Relaxed structures from a DFT study of CF3C(O)CCO adsorbed on Ir(211)

They can include metastable forms and reference structures, such as a clean host or a free molecule. Learned potentials proposed many of the starting structures, and made any amorphous part.

A slab (C4F3Ir72O2), relaxed in rev-vdW-DF2 with the first 36 atoms held:
81
Lattice="10.5678 0 0 -2.1136 10.3543 0 0 0 27.5" pbc="T T F"
Ir 9.511 0.863 6
Ir 7.397 2.589 6
Ir 5.284 4.314 6
Ir 3.17 6.04 6
Ir 1.057 7.766 6
Ir -1.057 9.492 6
Ir 3.523 0 6.788
Ir 1.409 1.726 6.788
Ir -0.705 3.451 6.788
Ir 7.75 5.177 6.788
Ir 5.636 6.903 6.788
Ir 3.523 8.629 6.788
Ir 5.988 0.863 7.575
Ir 3.875 2.589 7.575
Ir 1.761 4.314 7.575
Ir -0.352 6.04 7.575
Ir 8.102 7.766 7.575
Ir 5.988 9.492 7.575
Ir 0 0 8.363
Ir 8.454 1.726 8.363
Ir 6.341 3.451 8.363
Ir 4.227 5.177 8.363
Ir 2.114 6.903 8.363
Ir 0 8.629 8.363
Ir 2.466 0.863 9.151
Ir 0.352 2.589 9.151
Ir 8.806 4.314 9.151
Ir 6.693 6.04 9.151
Ir 4.579 7.766 9.151
Ir 2.466 9.492 9.151
Ir 7.045 0 9.938
Ir 4.932 1.726 9.938
Ir 2.818 3.451 9.938
Ir 0.705 5.177 9.938
Ir -1.409 6.903 9.938
Ir 7.045 8.629 9.938
Ir 9.494 0.845 10.717
Ir 7.385 2.577 10.707
Ir 5.27 4.296 10.722
Ir 3.154 6.024 10.722
Ir 1.047 7.752 10.707
Ir -1.072 9.471 10.717
Ir 1.385 1.697 11.466
Ir 9.851 3.42 11.47
Ir 7.733 5.154 11.457
Ir 5.612 6.874 11.452
Ir 3.503 8.609 11.457
Ir 1.38 10.336 11.47
Ir 5.995 0.877 12.25
Ir -0.341 6.05 12.249
Ir 3.865 2.601 12.272
Ir 1.774 4.308 12.272
Ir 8.096 7.768 12.26
Ir 5.99 9.487 12.26
Ir 8.438 1.743 13.122
Ir 6.344 3.46 13.14
Ir 4.226 5.178 13.145
Ir 2.12 6.909 13.14
Ir 0.019 8.617 13.122
Ir 8.433 10.329 13.209
Ir 8.794 4.295 13.772
Ir 6.679 6.036 13.782
Ir 4.576 7.753 13.782
Ir 2.448 9.476 13.773
Ir 2.481 0.869 13.852
Ir 0.353 2.606 13.852
Ir 4.94 1.644 14.497
Ir 0.621 5.171 14.498
Ir 9.111 6.813 14.493
Ir 4.852 10.291 14.493
Ir 2.838 3.477 14.553
Ir 6.964 8.531 14.568
C 0.162 0.199 15.196
C 1.061 1.3 15.405
O 7.995 9.791 15.983
O 2.372 2.911 16.517
C 1.569 1.931 16.586
C 1.167 1.457 17.989
F -0.176 1.548 18.137
F 1.522 0.162 18.155
F 1.751 2.186 18.948

A slab (C4F3Ir72O2), relaxed in rev-vdW-DF2 with the first 36 atoms held:
81
Lattice="10.5678 0 0 -2.1136 10.3543 0 0 0 27.5" pbc="T T F"
Ir 9.511 0.863 6
Ir 7.397 2.589 6
Ir 5.284 4.314 6
Ir 3.17 6.04 6
Ir 1.057 7.766 6
Ir -1.057 9.492 6
Ir 3.523 0 6.788
Ir 1.409 1.726 6.788
Ir -0.705 3.451 6.788
Ir 7.75 5.177 6.788
Ir 5.636 6.903 6.788
Ir 3.523 8.629 6.788
Ir 5.988 0.863 7.575
Ir 3.875 2.589 7.575
Ir 1.761 4.314 7.575
Ir -0.352 6.04 7.575
Ir 8.102 7.766 7.575
Ir 5.988 9.492 7.575
Ir 0 0 8.363
Ir 8.454 1.726 8.363
Ir 6.341 3.451 8.363
Ir 4.227 5.177 8.363
Ir 2.114 6.903 8.363
Ir 0 8.629 8.363
Ir 2.466 0.863 9.151
Ir 0.352 2.589 9.151
Ir 8.806 4.314 9.151
Ir 6.693 6.04 9.151
Ir 4.579 7.766 9.151
Ir 2.466 9.492 9.151
Ir 7.045 0 9.938
Ir 4.932 1.726 9.938
Ir 2.818 3.451 9.938
Ir 0.705 5.177 9.938
Ir -1.409 6.903 9.938
Ir 7.045 8.629 9.938
Ir 9.498 0.842 10.718
Ir 7.381 2.564 10.716
Ir 5.27 4.292 10.716
Ir 3.153 6.021 10.716
Ir 1.037 7.747 10.714
Ir -1.073 9.472 10.719
Ir 1.395 1.707 11.459
Ir 9.848 3.427 11.456
Ir 7.732 5.152 11.454
Ir 5.613 6.876 11.46
Ir 3.501 8.607 11.456
Ir 1.389 10.335 11.455
Ir 5.972 0.888 12.287
Ir 3.879 2.591 12.283
Ir 1.768 4.328 12.269
Ir -0.323 6.028 12.29
Ir 8.117 7.771 12.256
Ir 5.99 9.506 12.257
Ir 8.457 1.73 13.144
Ir 6.351 3.462 13.129
Ir 4.225 5.175 13.121
Ir 2.123 6.913 13.126
Ir 0.007 8.633 13.146
Ir 0.009 0.009 13.154
Ir 2.462 0.837 13.767
Ir 0.327 2.577 13.772
Ir 8.788 4.303 13.77
Ir 6.683 6.033 13.772
Ir 4.577 7.755 13.773
Ir 2.465 9.476 13.776
Ir 9.081 6.841 14.499
Ir 6.995 8.558 14.499
Ir 4.897 10.263 14.496
Ir 4.926 1.661 14.566
Ir 2.782 3.377 14.596
Ir 0.619 5.18 14.551
C 2.244 4.292 16.35
C 3.342 3.544 16.525
O 5.15 2.072 16.554
O 1.309 5.056 16.637
C 4.392 2.92 17.166
C 4.754 3.198 18.619
F 5.977 3.769 18.707
F 3.857 4.037 19.18
F 4.778 2.057 19.341

A slab (C4F3Ir72O2), relaxed in rev-vdW-DF2 with the first 36 atoms held:
81
Lattice="10.5678 0 0 -2.1136 10.3543 0 0 0 27.5" pbc="T T F"
Ir 9.511 0.863 6
Ir 7.397 2.589 6
Ir 5.284 4.314 6
Ir 3.17 6.04 6
Ir 1.057 7.766 6
Ir -1.057 9.492 6
Ir 3.523 0 6.788
Ir 1.409 1.726 6.788
Ir -0.705 3.451 6.788
Ir 7.75 5.177 6.788
Ir 5.636 6.903 6.788
Ir 3.523 8.629 6.788
Ir 5.988 0.863 7.575
Ir 3.875 2.589 7.575
Ir 1.761 4.314 7.575
Ir -0.352 6.04 7.575
Ir 8.102 7.766 7.575
Ir 5.988 9.492 7.575
Ir 0 0 8.363
Ir 8.454 1.726 8.363
Ir 6.341 3.451 8.363
Ir 4.227 5.177 8.363
Ir 2.114 6.903 8.363
Ir 0 8.629 8.363
Ir 2.466 0.863 9.151
Ir 0.352 2.589 9.151
Ir 8.806 4.314 9.151
Ir 6.693 6.04 9.151
Ir 4.579 7.766 9.151
Ir 2.466 9.492 9.151
Ir 7.045 0 9.938
Ir 4.932 1.726 9.938
Ir 2.818 3.451 9.938
Ir 0.705 5.177 9.938
Ir -1.409 6.903 9.938
Ir 7.045 8.629 9.938
Ir 9.498 0.84 10.7
Ir 7.388 2.564 10.718
Ir 5.274 4.301 10.705
Ir 3.152 6.017 10.719
Ir 1.047 7.743 10.72
Ir -1.063 9.469 10.708
Ir 1.393 1.699 11.446
Ir 9.823 3.41 11.485
Ir 7.735 5.145 11.48
Ir 5.616 6.882 11.46
Ir 3.501 8.599 11.458
Ir 1.393 10.326 11.452
Ir 3.882 2.599 12.248
Ir 5.995 9.493 12.25
Ir 5.983 0.868 12.253
Ir 1.763 4.321 12.251
Ir -0.373 6.022 12.275
Ir 8.097 7.776 12.264
Ir 0.04 0.009 13.085
Ir 6.32 3.443 13.09
Ir 4.238 5.181 13.145
Ir 2.124 6.907 13.139
Ir -0.003 8.615 13.129
Ir 8.495 1.715 13.209
Ir 2.465 0.851 13.773
Ir 0.411 2.593 13.777
Ir 6.675 6.027 13.781
Ir 4.584 7.755 13.783
Ir 2.433 9.476 13.78
Ir 8.79 4.302 13.865
Ir 4.855 1.664 14.495
Ir 2.789 3.392 14.502
Ir 0.681 5.128 14.507
Ir 9.1 6.862 14.505
Ir 7.02 8.666 14.538
Ir 4.816 10.296 14.52
C 8.505 1.222 15.222
C 9.26 0.01 15.704
O 8.26 3.541 15.812
C 8.215 2.322 16.121
O 7.693 10.196 16.776
C 7.821 2.085 17.601
F 7.339 0.846 17.807
F 6.873 2.967 17.971
F 8.901 2.266 18.389

A slab (C4F3Ir72O2), relaxed in rev-vdW-DF2 with the first 36 atoms held:
81
Lattice="10.5678 0 0 -2.1136 10.3543 0 0 0 27.5" pbc="T T F"
Ir 9.511 0.863 6
Ir 7.397 2.589 6
Ir 5.284 4.314 6
Ir 3.17 6.04 6
Ir 1.057 7.766 6
Ir -1.057 9.492 6
Ir 3.523 0 6.788
Ir 1.409 1.726 6.788
Ir -0.705 3.451 6.788
Ir 7.75 5.177 6.788
Ir 5.636 6.903 6.788
Ir 3.523 8.629 6.788
Ir 5.988 0.863 7.575
Ir 3.875 2.589 7.575
Ir 1.761 4.314 7.575
Ir -0.352 6.04 7.575
Ir 8.102 7.766 7.575
Ir 5.988 9.492 7.575
Ir 0 0 8.363
Ir 8.454 1.726 8.363
Ir 6.341 3.451 8.363
Ir 4.227 5.177 8.363
Ir 2.114 6.903 8.363
Ir 0 8.629 8.363
Ir 2.466 0.863 9.151
Ir 0.352 2.589 9.151
Ir 8.806 4.314 9.151
Ir 6.693 6.04 9.151
Ir 4.579 7.766 9.151
Ir 2.466 9.492 9.151
Ir 7.045 0 9.938
Ir 4.932 1.726 9.938
Ir 2.818 3.451 9.938
Ir 0.705 5.177 9.938
Ir -1.409 6.903 9.938
Ir 7.045 8.629 9.938
Ir 9.499 0.848 10.721
Ir 7.384 2.573 10.718
Ir 5.271 4.301 10.723
Ir 3.158 6.026 10.719
Ir 1.042 7.744 10.72
Ir -1.074 9.472 10.728
Ir 1.393 1.705 11.446
Ir 9.845 3.432 11.448
Ir 3.502 8.61 11.446
Ir 7.73 5.153 11.47
Ir 5.609 6.879 11.481
Ir 1.39 10.324 11.458
Ir 5.993 0.866 12.25
Ir 3.88 2.594 12.255
Ir 1.759 4.323 12.256
Ir -0.356 6.058 12.281
Ir 8.106 7.762 12.27
Ir 5.985 9.485 12.251
Ir 6.347 3.461 13.139
Ir 4.215 5.159 13.12
Ir 2.111 6.904 13.133
Ir 0.007 8.63 13.135
Ir 8.458 1.722 13.154
Ir -2.114 10.351 13.153
Ir 2.457 0.85 13.774
Ir 0.341 2.56 13.771
Ir 8.817 4.278 13.769
Ir 6.697 6.016 13.846
Ir 2.468 9.476 13.778
Ir 4.52 7.755 13.878
Ir 4.87 1.661 14.498
Ir 2.755 3.371 14.502
Ir 0.679 5.084 14.503
Ir 6.995 8.592 14.51
Ir 4.87 10.34 14.502
Ir 9.152 6.83 14.555
C 6.376 6.961 15.738
C 4.915 7.113 15.831
O 8.571 6.554 16.53
O 4.111 6.944 16.706
C 7.326 6.654 16.767
C 6.9 6.408 18.226
F 6.081 5.335 18.285
F 6.238 7.483 18.704
F 7.958 6.177 19.015

A slab (C4F3Ir72O2), relaxed in rev-vdW-DF2 with the first 36 atoms held:
81
Lattice="10.5678 0 0 -2.1136 10.3543 0 0 0 27.5" pbc="T T F"
Ir 9.511 0.863 6
Ir 7.397 2.589 6
Ir 5.284 4.314 6
Ir 3.17 6.04 6
Ir 1.057 7.766 6
Ir -1.057 9.492 6
Ir 3.523 0 6.788
Ir 1.409 1.726 6.788
Ir -0.705 3.451 6.788
Ir 7.75 5.177 6.788
Ir 5.636 6.903 6.788
Ir 3.523 8.629 6.788
Ir 5.988 0.863 7.575
Ir 3.875 2.589 7.575
Ir 1.761 4.314 7.575
Ir -0.352 6.04 7.575
Ir 8.102 7.766 7.575
Ir 5.988 9.492 7.575
Ir 0 0 8.363
Ir 8.454 1.726 8.363
Ir 6.341 3.451 8.363
Ir 4.227 5.177 8.363
Ir 2.114 6.903 8.363
Ir 0 8.629 8.363
Ir 2.466 0.863 9.151
Ir 0.352 2.589 9.151
Ir 8.806 4.314 9.151
Ir 6.693 6.04 9.151
Ir 4.579 7.766 9.151
Ir 2.466 9.492 9.151
Ir 7.045 0 9.938
Ir 4.932 1.726 9.938
Ir 2.818 3.451 9.938
Ir 0.705 5.177 9.938
Ir -1.409 6.903 9.938
Ir 7.045 8.629 9.938
Ir 9.496 0.846 10.716
Ir 7.382 2.571 10.719
Ir 5.27 4.295 10.718
Ir 3.155 6.016 10.717
Ir 1.038 7.742 10.718
Ir -1.076 9.472 10.719
Ir 1.389 1.705 11.454
Ir 9.842 3.429 11.456
Ir 7.732 5.154 11.456
Ir 5.619 6.878 11.456
Ir 3.502 8.601 11.456
Ir 1.385 10.326 11.457
Ir 5.995 0.872 12.251
Ir 3.876 2.601 12.256
Ir 1.749 4.335 12.283
Ir -0.348 6.042 12.289
Ir 8.117 7.77 12.268
Ir 6 9.495 12.255
Ir 0.004 0.007 13.146
Ir 4.23 5.18 13.143
Ir 2.119 6.91 13.128
Ir 0.001 8.629 13.131
Ir 8.456 1.729 13.15
Ir 6.346 3.455 13.152
Ir 2.458 0.846 13.774
Ir 0.347 2.569 13.774
Ir 8.794 4.301 13.775
Ir 6.68 6.034 13.777
Ir 4.562 7.752 13.773
Ir 2.461 9.485 13.774
Ir 4.874 1.653 14.499
Ir 2.781 3.357 14.495
Ir 0.681 5.11 14.546
Ir 6.962 8.576 14.494
Ir 4.871 10.281 14.496
Ir 9.093 6.849 14.568
O 0.916 5.596 16.513
C -0.838 7.18 16.481
C 0.233 6.507 17.089
C -1.565 8.156 17.05
O 8.34 9 17.491
C 0.723 6.813 18.509
F 1.97 7.33 18.472
F -0.079 7.71 19.132
F 0.755 5.693 19.257
